Relaxed structures from a DFT study of the fcc Rh(111) / about 20 Å of melt-quenched TaN / fcc Rh(111) junction

They can include metastable forms and reference structures, such as a clean host or a free molecule. Learned potentials proposed many of the starting structures, and made any amorphous part.

One of the parted halves (N63Rh72Ta63), relaxed in r2SCAN with the first 24 atoms held:
198
Lattice="9.31 0 0 -4.655 8.0626 0 0 0 54" pbc="T T F"
Rh 1.796 0.082 45.045
Rh 6.451 0.082 45.045
Rh -0.531 1.425 45.045
Rh 4.124 1.425 45.045
Rh 1.796 2.769 45.045
Rh 6.451 2.769 45.045
Rh -0.531 4.113 45.045
Rh 4.124 4.113 45.045
Rh -2.859 5.457 45.045
Rh 1.796 5.457 45.045
Rh -0.531 6.8 45.045
Rh 4.124 6.8 45.045
Rh 0.245 0.082 47.239
Rh 4.9 0.082 47.239
Rh 2.572 1.425 47.239
Rh 7.227 1.425 47.239
Rh 0.245 2.769 47.239
Rh 4.9 2.769 47.239
Rh -2.083 4.113 47.239
Rh 2.572 4.113 47.239
Rh 0.245 5.457 47.239
Rh 4.9 5.457 47.239
Rh -2.083 6.8 47.239
Rh 2.572 6.8 47.239
Rh 3.322 3.614 14.882
Rh -3.624 7.868 15.248
Rh 5.6 2.29 15.329
Rh 3.317 6.403 15.349
Rh 3.339 0.951 15.356
Rh 7.971 1.009 15.436
Rh 5.529 4.945 15.421
Rh -1.475 6.343 15.357
Rh 0.976 7.691 15.53
Rh 0.946 2.441 15.618
Rh -1.417 3.723 15.741
Rh 0.954 5.065 15.688
Ta 3.004 4.316 17.149
Ta 5.463 6.627 17.357
Ta 1.962 1.312 17.5
Ta 2.715 7.655 17.506
Ta 5.789 3.347 17.577
Ta 4.732 0.599 17.672
Ta -0.851 5.78 17.674
Ta -0.783 2.512 17.797
N 3.765 2.465 17.821
N 0.039 0.494 18.22
N 6.714 1.449 18.233
N -1.764 7.588 18.204
N 3.518 5.979 18.322
N -2.928 5.152 18.461
N 0.726 6.84 18.683
N -0.235 4.148 18.882
Ta 1.488 5.12 19.59
N 4.724 1.075 19.942
Ta 3.429 2.754 19.868
Ta 4.673 5.398 19.879
Ta 0.438 0.041 20.14
N 2.128 1.13 20.101
Ta -1.872 4.658 20.188
Ta 6.432 1.887 20.27
Ta -1.091 7.494 20.261
N 7.871 0.433 20.788
N -2.9 6.483 20.935
N 1.777 3.526 21.043
N 5.363 3.677 21.007
N -1.256 3.204 21.46
Ta 2.563 6.877 21.963
Ta 1.862 1.789 22.157
Ta 0.364 4.661 22.194
N 3.474 0.286 22.273
Ta 3.508 4.073 22.287
Ta -0.869 1.532 22.461
Ta 6.447 3.51 22.898
N 0.859 6.486 23.003
N -1.618 5.062 23.242
N 3.725 5.905 23.239
Ta -2.275 6.998 23.221
N 0.837 0.332 23.461
N 4.619 2.76 23.461
Ta 5.146 0.414 23.622
N 7.268 0.239 23.661
N 1.994 3.302 23.762
Ta 1.941 5.292 24.431
N -0.924 7.34 24.808
Ta 4.228 7.273 24.769
Ta 7.332 1.807 25.035
Ta 0.874 2.003 25.029
N -3.158 6.278 25.132
Ta 3.907 2.973 25.307
Ta -1.212 5.184 25.275
N 5.352 1.311 25.519
N -0.592 3.25 25.45
N 3.536 5.144 25.693
N 2.614 1.652 26.081
N 0.749 5.474 26.132
Ta 0.481 7.453 26.444
Ta -2.361 7.78 26.432
Ta 5.281 5.238 26.695
N 2.519 7.607 26.745
N 4.841 3.353 27.072
N -2.054 4.794 27.2
Ta 5.92 1.834 27.543
Ta -0.731 3.071 27.535
Ta 2.393 5.364 27.531
Ta 8.889 0.092 27.672
Ta 1.852 2.273 28.003
N 4.349 6.129 28.166
N 1.737 0.085 28.356
N 7.652 1.511 28.708
N 2.848 3.898 28.863
Ta 3.864 0.258 28.968
Ta -1.785 5.491 29.037
N 2.024 6.24 29.425
N 5.191 1.907 29.49
N -0.624 4.066 29.507
Ta 6.415 0.113 30.059
N 1.252 2.427 30.127
N 5.937 4.969 30.125
Ta 4.084 5.939 30.21
Ta 1.441 0.385 30.422
Ta 1.314 4.533 30.361
Ta -0.781 2.063 30.506
Ta 3.284 2.603 30.496
N -1.446 6.966 30.477
Ta 6.072 3.138 30.984
N 3.208 4.664 31.517
N 4.965 7.019 31.773
N 1.337 7.488 31.819
N 4.632 2.104 31.908
Ta 3.942 0.159 32.003
Ta -2.491 5.924 31.98
N 2.23 1.402 32.325
N 0.479 4.519 32.254
N -0.402 1.796 32.658
N 5.928 4.19 32.9
Ta 7.333 0.484 33.114
Ta -1.425 3.49 33.309
Ta 4.167 5.396 33.253
Ta 0.98 0.224 33.384
Ta 1.596 3.151 33.372
Ta 0.665 6.197 33.469
Ta 5.157 2.404 33.789
N 5.094 0.396 33.933
N 2.643 6.552 33.933
N 3.396 3.589 34.092
Ta -2.185 6.112 34.733
N 8.738 0.522 35.054
N -2.403 8.06 35.07
N 5.017 5.618 35.23
N 1.182 2.775 35.291
N -1.753 3.897 35.314
N -0.249 6.275 35.301
N 5.143 2.446 35.862
Ta 4.354 0.201 36.055
Ta 7.245 1.754 36.145
Ta 0.241 4.427 36.121
Ta 3.289 6.7 36.078
Ta 3.157 3.205 36.221
Ta 1.014 1.049 36.292
N 2.148 5.087 36.288
N 1.726 8.017 36.267
Ta 5.887 4.376 36.533
Rh 6.429 0.073 38.342
Rh 1.816 5.428 38.336
Rh -0.554 1.438 38.356
Rh 4.06 1.443 38.35
Rh 1.77 2.717 38.404
Rh -0.57 6.814 38.388
Rh 4.209 6.81 38.371
Rh 1.825 0.057 38.52
Rh -0.568 4.105 38.484
Rh 4.12 4.079 38.488
Rh 6.464 2.746 38.56
Rh -2.826 5.508 38.566
Rh 4.911 0.076 40.62
Rh 0.265 5.451 40.633
Rh 2.579 6.798 40.608
Rh 0.246 0.09 40.675
Rh 2.575 1.427 40.677
Rh 7.233 1.393 40.704
Rh 0.236 2.772 40.669
Rh 4.891 2.761 40.683
Rh -2.08 4.117 40.736
Rh 2.568 4.128 40.694
Rh 4.907 5.471 40.717
Rh -2.039 6.816 40.768
Rh 1.027 6.802 42.844
Rh 3.355 0.094 42.895
Rh 8.006 0.078 42.87
Rh 1.022 1.429 42.873
Rh 5.668 1.413 42.865
Rh -1.31 2.763 42.886
Rh 3.34 2.774 42.871
Rh 1.019 4.115 42.877
Rh 5.667 4.11 42.894
Rh -1.299 5.45 42.899
Rh 3.344 5.459 42.876
Rh -3.628 6.806 42.893

One of the parted halves (Rh48), relaxed in r2SCAN with the first 24 atoms held:
48
Lattice="9.31 0 0 -4.655 8.0626 0 0 0 54" pbc="T T F"
Rh 3.103 0 6.5
Rh 7.758 0 6.5
Rh 0.776 1.344 6.5
Rh 5.431 1.344 6.5
Rh -1.552 2.688 6.5
Rh 3.103 2.688 6.5
Rh 0.776 4.031 6.5
Rh 5.431 4.031 6.5
Rh -1.552 5.375 6.5
Rh 3.103 5.375 6.5
Rh -3.879 6.719 6.5
Rh 0.776 6.719 6.5
Rh 1.552 0 8.694
Rh 6.207 0 8.694
Rh -0.776 1.344 8.694
Rh 3.879 1.344 8.694
Rh 1.552 2.688 8.694
Rh 6.207 2.688 8.694
Rh -0.776 4.031 8.694
Rh 3.879 4.031 8.694
Rh -3.103 5.375 8.694
Rh 1.552 5.375 8.694
Rh -0.776 6.719 8.694
Rh 3.879 6.719 8.694
Rh 0 0 10.843
Rh 4.655 0 10.843
Rh 2.328 1.344 10.843
Rh 6.983 1.344 10.843
Rh 0 2.687 10.843
Rh 4.655 2.688 10.843
Rh -2.327 4.031 10.843
Rh 2.328 4.031 10.843
Rh 0 5.375 10.843
Rh 4.655 5.375 10.843
Rh -2.327 6.719 10.843
Rh 2.328 6.719 10.843
Rh 3.102 0 13.005
Rh 7.757 0 13.006
Rh 0.774 1.344 13.006
Rh 5.429 1.344 13.006
Rh 3.102 2.688 13.006
Rh 7.757 2.688 13.006
Rh 0.774 4.031 13.006
Rh 5.43 4.031 13.006
Rh -1.553 5.375 13.006
Rh 3.102 5.375 13.005
Rh -3.88 6.719 13.006
Rh 0.775 6.719 13.005

One of the parted halves (Rh48, net moment 0.6 μB), relaxed in r2SCAN with the first 24 atoms held:
48
Lattice="9.31 0 0 -4.655 8.0626 0 0 0 54" pbc="T T F"
Rh 3.103 0 6.5
Rh 7.758 0 6.5
Rh 0.776 1.344 6.5
Rh 5.431 1.344 6.5
Rh -1.552 2.688 6.5
Rh 3.103 2.688 6.5
Rh 0.776 4.031 6.5
Rh 5.431 4.031 6.5
Rh -1.552 5.375 6.5
Rh 3.103 5.375 6.5
Rh -3.879 6.719 6.5
Rh 0.776 6.719 6.5
Rh 1.552 0 8.694
Rh 6.207 0 8.694
Rh -0.776 1.344 8.694
Rh 3.879 1.344 8.694
Rh 1.552 2.688 8.694
Rh 6.207 2.688 8.694
Rh -0.776 4.031 8.694
Rh 3.879 4.031 8.694
Rh -3.103 5.375 8.694
Rh 1.552 5.375 8.694
Rh -0.776 6.719 8.694
Rh 3.879 6.719 8.694
Rh 0 0.001 10.857
Rh 4.654 0 10.857
Rh 2.327 1.344 10.856
Rh 6.981 1.344 10.856
Rh -0.001 2.687 10.856
Rh 4.654 2.688 10.856
Rh 2.327 4.032 10.857
Rh 6.982 4.031 10.857
Rh 0 5.375 10.856
Rh 4.655 5.376 10.856
Rh -2.328 6.719 10.857
Rh 2.327 6.719 10.856
Rh 3.104 0 13.022
Rh 7.759 0 13.022
Rh 0.776 1.344 13.022
Rh 5.43 1.344 13.022
Rh -1.552 2.688 13.022
Rh 3.104 2.688 13.022
Rh 0.777 4.031 13.022
Rh 5.431 4.032 13.022
Rh -1.552 5.375 13.022
Rh 3.103 5.375 13.021
Rh -3.878 6.72 13.022
Rh 0.777 6.719 13.022

One of the parted halves (N63Rh72Ta63), relaxed in r2SCAN with the first 24 atoms held:
198
Lattice="9.31 0 0 -4.655 8.0626 0 0 0 54" pbc="T T F"
Rh 2.364 0.914 45.044
Rh 7.019 0.914 45.044
Rh 0.036 2.257 45.044
Rh 4.691 2.257 45.044
Rh 2.364 3.601 45.044
Rh 7.019 3.601 45.044
Rh 0.036 4.945 45.044
Rh 4.691 4.945 45.044
Rh -2.291 6.289 45.044
Rh 2.364 6.289 45.044
Rh 0.036 7.632 45.044
Rh 4.691 7.632 45.044
Rh 0.812 0.914 47.239
Rh 5.467 0.914 47.239
Rh 3.14 2.257 47.239
Rh 7.795 2.257 47.239
Rh 0.812 3.601 47.239
Rh 5.467 3.601 47.239
Rh -1.515 4.945 47.239
Rh 3.14 4.945 47.239
Rh 0.812 6.289 47.239
Rh 5.467 6.289 47.239
Rh -1.515 7.632 47.239
Rh 3.14 7.632 47.239
Rh -0.593 5.995 15.046
Rh -0.594 3.336 15.215
Rh -3.026 7.369 15.165
Rh 1.902 4.585 15.285
Rh 8.672 0.56 15.435
Rh 1.664 1.946 15.358
Rh 1.709 7.21 15.403
Rh 4.04 0.553 15.534
Rh 4.113 5.894 15.635
Rh 6.372 1.861 15.671
Rh 4.086 3.254 15.766
Rh 6.525 4.599 16.15
Ta 0.369 4.895 17.139
Ta -1.821 6.914 17.145
Ta -0.816 2.179 17.386
Ta 6.095 0.034 17.648
Ta 2.552 1.683 17.574
Ta 4.571 7.323 17.594
Ta 3.034 4.733 17.85
Ta 5.514 2.991 17.887
N -0.121 6.503 18.305
N 4.457 1.328 18.427
N 0.633 1.127 18.485
N 2.926 7.001 18.697
N -0.212 3.77 18.792
N -3.257 6.519 18.753
N 7.167 1.582 18.861
Ta -1.894 4.986 19.288
N 5.608 3.897 19.75
Ta -0.401 7.788 19.803
N 2.942 4.62 19.894
Ta 3.662 2.646 20.064
Ta 1.643 0.205 20.174
Ta -0.411 2.199 20.221
Ta 4.658 5.796 20.301
Ta 6.895 0.146 20.459
N 1.666 2.412 20.578
Ta 0.988 4.481 20.61
N 5.19 1.287 20.899
N -1.306 4.378 21.142
N 0.589 6.75 21.343
N 3.313 6.783 21.538
Ta 5.952 3.102 21.724
N 7.641 1.745 21.88
Ta -2 6.207 22.014
N 5.505 5.231 22.088
Ta 9.047 0.147 22.443
N 1.763 0.224 22.405
N 4.007 2.803 22.509
N 1.268 4.356 22.62
Ta 4.518 0.561 22.719
Ta 2.075 2.33 22.687
Ta -0.72 3.475 22.889
Ta 2.011 6.326 22.993
N 6.61 3.378 23.848
N -1.08 7.006 23.823
Ta 6.912 1.236 23.865
Ta 4.547 4.595 23.865
Ta -2.788 8.041 24.552
Ta 1.439 4.126 24.744
N 4.879 1.171 24.799
N 1.858 2.032 24.846
Ta -1.796 5.245 24.776
N 5.499 6.109 24.886
N 2.063 6.072 25.219
Ta 0.363 7.271 25.33
Ta 3.717 7.328 25.313
N 3.745 3.794 25.634
Ta 5.738 2.803 25.764
N 7.445 1.274 25.938
Ta 0.043 2.004 26.034
N 0.833 0.121 26.421
Ta 3.158 2.023 26.527
N -2.358 4.393 26.583
N 0.665 4.131 26.674
Ta 5.645 6.145 27.033
Ta 2.791 5.016 27.092
Ta -0.761 5.545 27.438
N 0.538 7.162 27.408
N 3.528 6.987 27.636
N 5.1 1.924 27.75
Ta 6.876 0.517 28.082
N 4.711 4.787 28.217
Ta 6.59 3.462 28.374
Ta 1.055 3.109 28.455
Ta 0.613 0.37 28.58
N 2.53 1.563 28.597
N -2.27 6.715 28.555
Ta 4.025 0.098 28.855
N -0.827 4.121 28.96
Ta 3.99 3.109 29.233
N 2.275 4.713 29.171
Ta 3.601 6.203 29.661
N 8.259 0.316 29.868
N 6.015 3.629 30.314
N -0.16 6.648 30.31
Ta -1.151 2.465 30.38
N 4.367 1.328 30.563
N 0.926 2.975 30.563
Ta -2.232 5.752 30.663
Ta 6.129 0.079 30.781
Ta 0.838 5 30.85
Ta 2.233 1.559 30.874
N 5.065 6.225 31.105
N 2.328 6.37 31.435
N -1.039 4.271 31.627
Ta 9.097 0.048 31.87
N 7.162 1.365 31.972
Ta 4.916 2.896 31.978
N -2.162 6.569 32.454
N 1.561 1.111 32.7
N 3.743 4.331 32.916
N 0.977 4.401 33.104
Ta -1.019 2.516 33.341
Ta 5.287 5.628 33.266
N 6.417 3.752 33.422
Ta 2.007 6.087 33.431
N 4.322 1.679 33.569
Ta 2.367 2.943 33.572
Ta -0.992 5.252 33.566
Ta 3.162 0.019 33.68
N 0.284 6.979 33.715
N 3.971 7.201 33.74
N 7.236 1.67 34.854
N 0.456 2.455 34.914
Ta 5.392 2.842 35.002
N 5.167 4.918 35.368
N 2.388 0.066 35.452
N 3.211 3.023 35.46
N 2.289 6.193 35.505
N -1.122 5.139 35.633
Ta 3.313 8.001 35.613
Ta -2.844 6.315 36.109
Ta -1.112 3.142 36.243
Ta 1.749 1.809 36.299
Ta 3.446 4.811 36.482
Ta 0.46 6.248 36.509
N 6.209 2.617 36.921
Rh 4.669 7.605 37.73
Rh 6.952 0.877 37.847
Rh 0.06 2.213 38.37
Rh 4.684 2.269 38.413
Rh 2.33 3.537 38.449
Rh -0.012 7.675 38.413
Rh 6.984 3.63 38.525
Rh 0.014 4.849 38.464
Rh -2.268 6.281 38.509
Rh 2.349 6.302 38.483
Rh 2.347 0.852 38.563
Rh 4.713 4.995 38.577
Rh 3.159 2.247 40.647
Rh 3.146 7.667 40.564
Rh 0.791 0.887 40.675
Rh 5.484 0.913 40.653
Rh 7.789 2.241 40.68
Rh 0.819 3.575 40.688
Rh 5.447 3.59 40.73
Rh -1.51 4.924 40.688
Rh 3.133 4.956 40.704
Rh 0.819 6.284 40.686
Rh 5.472 6.326 40.707
Rh -1.492 7.607 40.733
Rh 3.916 0.922 42.882
Rh 8.567 0.914 42.856
Rh 1.585 2.249 42.877
Rh 6.244 2.253 42.893
Rh -0.739 3.591 42.88
Rh 3.904 3.601 42.886
Rh 1.587 4.949 42.873
Rh 6.239 4.942 42.881
Rh -0.732 6.292 42.899
Rh 3.911 6.3 42.871
Rh -3.07 7.632 42.897
Rh 1.589 7.641 42.853
